Relaxed structures: P63/mmc Mg(0001) on Pm-3m YMg(110)

12 cells of Mg(0001) on 5 of YMg(110), with [1-210] along [1-1-2]; the film is strained by +0.9% and −1.2% in the plane and +0.2% along its normal. The learned potential PET-MAD placed the film on the substrate, for up to three pairs of terminations. DFT then relaxed up to 6 Å on each side of the interface, with the rest of the substrate held and the rest of the film rigid, and the same atoms of each slab alone.

The interface (Mg85Y25), relaxed in r2SCAN+rVV10:
110
Lattice="-7.6049 5.3775 0 -3.8025 -10.755 0 0 0 38.4" pbc="T T F"
Mg -5.705 -8.076 7.263
Mg -9.508 -2.698 7.263
Mg -5.705 -2.698 7.263
Mg -1.903 -2.698 7.263
Mg -5.705 2.679 7.263
Y -7.606 -5.388 7.422
Y -3.804 -5.388 7.422
Y -7.606 -0.011 7.422
Y -3.804 -0.011 7.422
Y -7.606 5.367 7.422
Y -3.807 -8.068 9.931
Y -7.609 -2.69 9.931
Y -3.807 -2.69 9.931
Y -7.609 2.687 9.931
Y -3.807 2.687 9.931
Mg -9.506 -5.378 10.018
Mg -5.704 -5.378 10.018
Mg -1.901 -5.378 10.018
Mg -5.704 0 10.018
Mg -1.901 0 10.018
Mg -5.704 -8.066 12.648
Y -7.605 -5.377 12.648
Y -3.803 -5.378 12.648
Mg -9.506 -2.689 12.648
Mg -5.704 -2.689 12.648
Mg -1.901 -2.689 12.648
Y -7.605 0 12.648
Y -3.803 0 12.648
Y 0 0 12.648
Mg -5.704 2.689 12.648
Y -7.598 -8.058 15.307
Y -3.802 -8.065 15.329
Mg -9.527 -5.382 15.296
Mg -5.696 -5.365 15.284
Y -7.614 -2.688 15.281
Mg -9.5 -0.008 15.276
Mg -5.696 0.012 15.323
Mg -1.909 0.012 15.28
Y -7.619 2.694 15.347
Y -3.802 -2.679 15.355
Y -7.613 -5.395 17.878
Y -3.77 -5.352 17.898
Y -0.048 -0.012 17.939
Y -7.626 0.054 17.946
Mg -5.747 -7.981 18.02
Mg -9.398 -2.731 17.97
Mg -5.857 -2.691 17.982
Y -3.755 -0.016 17.973
Mg -5.637 2.697 17.984
Mg -1.894 -2.705 18.135
Mg -7.884 -7.234 20.636
Mg -4.554 -2.614 20.607
Mg -7.079 2.351 20.599
Mg -5.34 -9.005 20.743
Mg -5.233 -5.764 20.699
Mg -2.147 -4.495 20.688
Mg -7.551 -3.816 20.719
Mg -10.236 -2.102 20.718
Mg -1.877 -1.152 20.719
Mg -10.202 -5.283 20.83
Mg -7.207 -0.872 20.937
Mg -4.575 0.546 20.938
Mg -4.368 -7.418 23.305
Mg -6.935 -5.639 23.285
Mg -4.028 -4.309 23.262
Mg -9.393 -3.792 23.334
Mg -1.193 -2.947 23.273
Mg -6.506 -2.508 23.34
Mg -3.706 -1.155 23.32
Mg -0.809 0.189 23.337
Mg -3.362 1.985 23.331
Mg -5.918 3.732 23.299
Mg -9.099 -0.716 23.359
Mg -6.276 0.666 23.4
Mg -5.378 -8.9 25.875
Mg -7.913 -7.108 25.875
Mg -5.061 -5.763 25.875
Mg -10.448 -5.315 25.875
Mg -2.209 -4.419 25.875
Mg -7.596 -3.971 25.875
Mg -4.744 -2.626 25.875
Mg -10.131 -2.178 25.875
Mg -1.892 -1.282 25.875
Mg -7.279 -0.834 25.875
Mg -4.427 0.51 25.875
Mg -6.962 2.303 25.875
Mg -4.337 -7.431 28.473
Mg -6.872 -5.639 28.473
Mg -4.02 -4.294 28.473
Mg -9.406 -3.846 28.473
Mg -1.168 -2.95 28.473
Mg -6.555 -2.502 28.473
Mg -3.703 -1.158 28.473
Mg -9.09 -0.709 28.473
Mg -0.851 0.187 28.473
Mg -6.238 0.635 28.473
Mg -3.386 1.979 28.473
Mg -5.921 3.772 28.473
Mg -5.377 -8.901 31.092
Mg -7.912 -7.108 31.092
Mg -5.061 -5.764 31.092
Mg -10.447 -5.316 31.092
Mg -2.209 -4.42 31.092
Mg -7.596 -3.971 31.092
Mg -4.744 -2.627 31.092
Mg -10.13 -2.179 31.092
Mg -1.892 -1.283 31.092
Mg -7.279 -0.835 31.092
Mg -4.427 0.51 31.092
Mg -6.962 2.302 31.092

The strained slab of P63/mmc Mg(0001) alone (Mg60), relaxed in r2SCAN+rVV10:
60
Lattice="-7.6049 5.3775 0 -3.8025 -10.755 0 0 0 24" pbc="T T F"
Mg -5.381 -8.894 6.789
Mg -7.914 -7.099 6.783
Mg -5.061 -5.758 6.787
Mg -10.451 -5.308 6.793
Mg -2.212 -4.41 6.786
Mg -7.598 -3.965 6.785
Mg -4.747 -2.621 6.788
Mg -10.13 -2.17 6.79
Mg -1.893 -1.275 6.789
Mg -7.281 -0.827 6.794
Mg -4.427 0.517 6.794
Mg -6.962 2.308 6.788
Mg -4.343 -7.426 9.406
Mg -6.879 -5.633 9.404
Mg -4.027 -4.29 9.406
Mg -9.412 -3.841 9.407
Mg -1.175 -2.945 9.406
Mg -6.56 -2.496 9.405
Mg -3.71 -1.153 9.407
Mg -9.096 -0.704 9.409
Mg -0.857 0.191 9.409
Mg -6.243 0.641 9.408
Mg -3.39 1.986 9.408
Mg -5.927 3.776 9.404
Mg -5.379 -8.892 12
Mg -7.914 -7.1 12
Mg -5.062 -5.756 12
Mg -10.449 -5.307 12
Mg -2.21 -4.411 12
Mg -7.597 -3.963 12
Mg -4.745 -2.619 12
Mg -10.132 -2.171 12
Mg -1.893 -1.274 12
Mg -7.28 -0.826 12
Mg -4.428 0.518 12
Mg -6.963 2.311 12
Mg -4.338 -7.424 14.598
Mg -6.873 -5.631 14.598
Mg -4.021 -4.287 14.598
Mg -9.408 -3.839 14.598
Mg -1.169 -2.942 14.598
Mg -6.556 -2.494 14.598
Mg -3.704 -1.15 14.598
Mg -9.091 -0.702 14.598
Mg -0.852 0.195 14.598
Mg -6.239 0.643 14.598
Mg -3.387 1.987 14.598
Mg -5.922 3.78 14.598
Mg -5.379 -8.893 17.217
Mg -7.914 -7.101 17.217
Mg -5.062 -5.756 17.217
Mg -10.449 -5.308 17.217
Mg -2.21 -4.412 17.217
Mg -7.597 -3.964 17.217
Mg -4.745 -2.619 17.217
Mg -10.132 -2.171 17.217
Mg -1.893 -1.275 17.217
Mg -7.28 -0.827 17.217
Mg -4.428 0.518 17.217
Mg -6.963 2.31 17.217
